Relaxed surfaces of Y6PtS5 (C2/m)

Miller indices refer to the conventional cell with roughly a = 6.9 Å, b = 11.9 Å, c = 6.9 Å, beta = 109.5°. A slab's termination, or an adsorbate's site, needn't be the most stable one. Unless it was free, the lattice is the bulk crystal's, which may come from another functional.

A (10-1) slab (4 Pt, 20 S and 24 Y atoms), relaxed in r2SCAN:
48
Lattice="7.8934 0 0 0 11.8767 0 0 0 23.7229" pbc="T T F"
S 5.931 1.963 7.545
S 5.931 9.914 7.545
S 1.934 2.009 7.558
S 1.972 5.938 7.639
Pt 5.899 5.938 7.632
S 1.934 9.867 7.558
Y 3.935 0 7.816
Y 3.96 3.949 7.781
Y 7.852 3.969 7.761
Y 3.96 7.928 7.781
Y 7.852 7.908 7.761
Y 7.878 0 7.877
Pt 3.926 0 10.477
S 7.873 0 10.524
Y 1.968 1.975 10.464
Y 5.887 1.963 10.46
S 7.876 3.916 10.459
S 3.923 3.97 10.466
Y 1.954 5.938 10.464
Y 5.902 5.938 10.457
S 3.923 7.907 10.466
S 7.876 7.96 10.459
Y 1.968 9.902 10.464
Y 5.887 9.914 10.46
Pt 1.937 5.938 13.246
S 5.884 5.938 13.199
Y 3.908 0 13.259
Y 7.854 0 13.266
S 1.94 1.969 13.257
S 5.88 2.022 13.264
Y 3.895 3.963 13.259
Y 7.87 3.976 13.263
Y 3.895 7.913 13.259
Y 7.87 7.901 13.263
S 1.94 9.908 13.257
S 5.88 9.855 13.264
Y 5.878 5.938 15.845
Y 1.903 1.989 15.942
Y 1.928 5.938 15.907
Y 1.903 9.887 15.942
Y 5.904 1.97 15.962
Y 5.904 9.907 15.962
S 3.891 0 16.084
Pt 7.857 0 16.091
S 3.929 3.929 16.165
S 7.825 3.976 16.178
S 3.929 7.948 16.165
S 7.825 7.901 16.178

A (131) slab (4 Pt, 20 S and 24 Y atoms), relaxed in r2SCAN:
48
Lattice="8.8327 0 0 3.5201 10.633 0 0 0 23.7591" pbc="T T F"
S 0.894 2.663 7.548
S 6.148 0.901 7.573
S 2.675 7.954 7.569
S 6.208 9.756 7.569
S 4.378 4.416 7.684
Pt 7.937 6.2 7.66
Y 0.022 0 7.832
Y 7.072 3.543 7.8
Y 10.55 5.326 7.778
Y 5.325 7.096 7.8
Y 8.841 8.854 7.809
Y 3.497 1.762 7.889
Y 6.192 0.886 10.489
S 3.571 1.77 10.515
Y 0.888 2.642 10.479
S 7.058 3.551 10.482
Y 4.411 4.429 10.506
S 1.761 5.314 10.481
Y 7.935 6.203 10.463
S 5.293 7.076 10.489
Y 2.656 7.976 10.481
S 8.779 8.867 10.516
Y 6.141 9.763 10.479
Pt 12.336 10.629 10.477
S 9.662 2.656 13.244
S 7.974 6.191 13.243
S 6.175 0.875 13.277
Y 3.512 1.784 13.28
Y 7.041 3.539 13.27
Pt 4.417 4.43 13.282
Y 1.779 5.296 13.28
Y 5.264 7.082 13.278
S 11.46 7.983 13.27
Y 8.818 8.855 13.296
S 6.159 9.744 13.278
Y 12.342 10.63 13.253
Y 0.903 2.663 15.871
Y 4.378 4.426 15.927
Y 7.911 6.205 15.95
Y 6.161 0.882 15.959
Y 11.428 7.963 15.959
Y 6.202 9.732 15.981
S 0.023 0.01 16.075
Pt 8.816 8.858 16.099
S 3.506 1.763 16.212
S 7.085 3.525 16.186
S 10.545 5.302 16.19
S 5.245 7.104 16.19

A (11-1) slab (3 Pt, 15 S and 18 Y atoms), relaxed in r2SCAN:
36
Lattice="6.8588 0 0 2.2842 7.5557 0 0 0 30.4755" pbc="T T F"
Y 7.106 4.021 7.848
S 2.329 5.453 8.432
S 1.305 1.692 8.468
Y 3.442 3.111 9.443
Y 4.502 6.829 9.378
Pt 5.716 4.46 10.06
S 4.507 0.68 10.199
Y 6.812 2.07 10.968
Y 7.933 5.826 10.954
S 3.35 7.213 11.822
S 2.261 3.419 11.871
Y 3.395 1.011 12.747
Y 4.586 4.783 12.652
S 5.701 2.38 13.531
S 6.896 6.136 13.552
Y 1.139 3.722 14.413
Y 2.286 7.541 14.41
Pt 2.273 1.339 15.238
S 3.415 5.116 15.238
Y 4.544 2.692 16.066
Y 5.691 6.511 16.062
S 5.704 0.297 16.944
S 6.794 4.097 16.924
Y 1.151 1.666 17.728
Y 2.244 5.45 17.824
S 4.569 6.814 18.605
S 3.481 3.02 18.653
Y 4.593 0.607 19.508
Y 5.756 4.407 19.521
S 6.898 1.997 20.277
Pt 7.973 5.772 20.416
Y 3.389 7.122 21.033
Y 2.328 3.404 21.098
S 3.241 0.985 22.008
S 4.502 4.78 22.043
Y 6.583 6.212 22.628
